Relaxed crystal structures

BiNi9TeS8 (P4/mmm), relaxed in r2SCAN:
{"group": "P4/mmm", "cell": {"a": 7.277, "c": 5.411}, "sites": [["Bi", "1a", 0, 0, 0], ["Ni", "1b", 0, 0, 0.5], ["Ni", "8t", 0.1779, 0.5, 0.2506], ["Te", "1d", 0.5, 0.5, 0.5], ["S", "4j", 0.2711, 0.2711, 0], ["S", "4m", 0.3136, 0, 0.5]]}

KNi2Te2 (I4/mmm), relaxed in r2SCAN:
{"group": "I4/mmm", "cell": {"a": 3.912, "c": 15.71}, "sites": [["K", "2a", 0, 0, 0], ["Ni", "4d", 0, 0.5, 0.25], ["Te", "4e", 0, 0, 0.3528]]}

CsNi2Te2 (I4/mmm), relaxed in r2SCAN:
{"group": "I4/mmm", "cell": {"a": 3.994, "c": 16.691}, "sites": [["Cs", "2a", 0, 0, 0], ["Ni", "4d", 0, 0.5, 0.25], ["Te", "4e", 0, 0, 0.3445]]}

K3Ni4Co2Te6 (Immm), relaxed in r2SCAN:
{"group": "Immm", "cell": {"a": 12.064, "b": 3.995, "c": 15.122}, "sites": [["K", "2a", 0, 0, 0], ["K", "4e", 0.3377, 0, 0], ["Co", "4j", 0.5, 0, 0.2582], ["Ni", "8m", 0.1688, 0, 0.2475], ["Te", "4i", 0, 0, 0.3498], ["Te", "8m", 0.3299, 0, 0.355]]}

Ni2CoTe2 (C2), relaxed in r2SCAN:
{"group": "C2", "cell": {"a": 6.323, "b": 6.461, "c": 4.386, "beta": 91.3}, "sites": [["Co", "2b", 0, 0.748, 0.5], ["Ni", "4c", 0.3841, 0.8818, 0.7424], ["Te", "4c", 0.2362, 0.0084, 0.2345]]}

Ni2TeI (P4mm), relaxed in r2SCAN:
{"group": "P4mm", "cell": {"a": 3.774, "c": 6.685}, "sites": [["Ni", "2c", 0.5, 0, 0.5], ["Te", "1a", 0, 0, 0.7462], ["I", "1b", 0.5, 0.5, 0.2347]]}

Ni4TeS7 (R3), relaxed in r2SCAN:
{"group": "R3", "cell": {"a": 8.228, "c": 10.101}, "sites": [["Ni", "3a", 0, 0, 0], ["Ni", "9b", 0.1748, 0.3496, 0.3328], ["Te", "3a", 0, 0, 0.3822], ["S", "3a", 0, 0, 0.6178], ["S", "9b", 0.9038, 0.3078, 0.2002], ["S", "9b", 0.0982, 0.6994, 0.7948]]}

Ni3TeI5 (P31m), relaxed in r2SCAN:
{"group": "P31m", "cell": {"a": 6.806, "c": 6.845}, "sites": [["Ni", "3c", 0.3292, 0, 0.5], ["Te", "1a", 0, 0, 0.6989], ["I", "2b", "1/3", "2/3", 0.7235], ["I", "3c", 0.6659, 0, 0.2734]]}

Ni4TeSe3S4 (R3), relaxed in r2SCAN:
{"group": "R3", "cell": {"a": 8.392, "c": 10.307}, "sites": [["Ni", "3a", 0, 0, 0.003], ["Ni", "9b", 0.1651, 0.3501, 0.3464], ["Te", "3a", 0, 0, 0.3974], ["S", "3a", 0, 0, 0.6309], ["S", "9b", 0.9055, 0.3133, 0.2134], ["Se", "9b", 0.0929, 0.6896, 0.8051]]}

KNi4Te2Se (P4/mmm), relaxed in r2SCAN:
{"group": "P4/mmm", "cell": {"a": 4.007, "c": 9.99}, "sites": [["K", "1a", 0, 0, 0], ["Se", "1b", 0, 0, 0.5], ["Ni", "4i", 0, 0.5, 0.3693], ["Te", "2h", 0.5, 0.5, 0.2198]]}

KNi2TeSe (I4mm), relaxed in r2SCAN:
{"group": "I4mm", "cell": {"a": 3.837, "c": 14.979}, "sites": [["K", "2a", 0, 0, 0], ["Ni", "4b", 0, 0.5, 0.279], ["Te", "2a", 0, 0, 0.668], ["Se", "2a", 0, 0, 0.374]]}
